Relaxed structures: FrKAu4P2

One point defect at a time was put into FrKAu4P2: Fr vacancy; P interstitial. The perfect cell has 32 atoms. Its lattice was held, and the atoms relaxed.

A neutral Fr vacancy in FrKAu4P2 (I-4m2), 32-atom cell, relaxed in r2SCAN:
{"group": "I-42m", "cell": {"a": 8.606, "c": 28.342}, "sites": [["Au", "8i", 0.1213, 0.1213, 0.8143], ["Au", "8i", 0.1233, 0.1233, 0.3135], ["Au", "16j", 0.1228, 0.3733, 0.4373], ["Fr", "2b", 0, 0, 0.5], ["Fr", "4d", 0, 0.5, 0.25], ["K", "8i", 0.2024, 0.2024, 0.1058], ["P", "4c", 0, 0.5, 0], ["P", "4e", 0, 0, 0.2502], ["P", "8i", 0.25, 0.25, 0.3751]]}

A neutral Fr vacancy in FrKAu4P2 (I-4m2), 32-atom cell, relaxed in PBEsol:
{"group": "I-42m", "cell": {"a": 8.383, "c": 28.707}, "sites": [["Au", "8i", 0.1235, 0.1235, 0.313], ["Au", "8i", 0.1242, 0.1242, 0.8135], ["Au", "16j", 0.1235, 0.3737, 0.4375], ["Fr", "2b", 0, 0, 0.5], ["Fr", "4d", 0, 0.5, 0.25], ["K", "8i", 0.2122, 0.2122, 0.1105], ["P", "4c", 0, 0.5, 0], ["P", "4e", 0, 0, 0.2496], ["P", "8i", 0.2486, 0.2486, 0.3752]]}

A neutral P interstitial in FrKAu4P2 (I-4m2), 32-atom cell, relaxed in r2SCAN:
{"group": "Fmm2", "cell": {"a": 12.171, "b": 12.171, "c": 28.342}, "sites": [["Au", "8c", 0, 0.1234, 0.9413], ["Au", "8c", 0, 0.1338, 0.4312], ["Au", "8d", 0.1267, 0, 0.8143], ["Au", "8d", 0.1281, 0, 0.3122], ["Au", "16e", 0.1235, 0.2498, 0.0637], ["Au", "16e", 0.2478, 0.1232, 0.6864], ["Fr", "8c", 0, 0.2484, 0.2503], ["Fr", "8d", 0.2161, 0, 0.5064], ["K", "4a", 0, 0, 0.1219], ["K", "4a", 0, 0, 0.6314], ["K", "8b", 0.25, 0.25, 0.3756], ["P", "4a", 0, 0, 0.0076], ["P", "4a", 0, 0, 0.373], ["P", "4a", 0, 0, 0.8754], ["P", "8b", 0.25, 0.25, 0.1252], ["P", "8c", 0, 0.2417, 0.5006], ["P", "8d", 0.2464, 0, 0.7497]]}

A neutral P interstitial in FrKAu4P2 (I-4m2), 32-atom cell, relaxed in PBEsol:
{"group": "Fmm2", "cell": {"a": 11.856, "b": 11.856, "c": 28.707}, "sites": [["Au", "8c", 0, 0.1231, 0.9405], ["Au", "8c", 0, 0.1331, 0.4324], ["Au", "8d", 0.1262, 0, 0.8136], ["Au", "8d", 0.1272, 0, 0.3124], ["Au", "16e", 0.1243, 0.2474, 0.0635], ["Au", "16e", 0.2478, 0.1235, 0.6867], ["Fr", "8c", 0, 0.2483, 0.2502], ["Fr", "8d", 0.2141, 0, 0.5068], ["K", "4a", 0, 0, 0.1208], ["K", "4a", 0, 0, 0.631], ["K", "8b", 0.25, 0.25, 0.3757], ["P", "4a", 0, 0, 0.0075], ["P", "4a", 0, 0, 0.3737], ["P", "4a", 0, 0, 0.875], ["P", "8b", 0.25, 0.25, 0.1253], ["P", "8c", 0, 0.2437, 0.5008], ["P", "8d", 0.2477, 0, 0.7498]]}
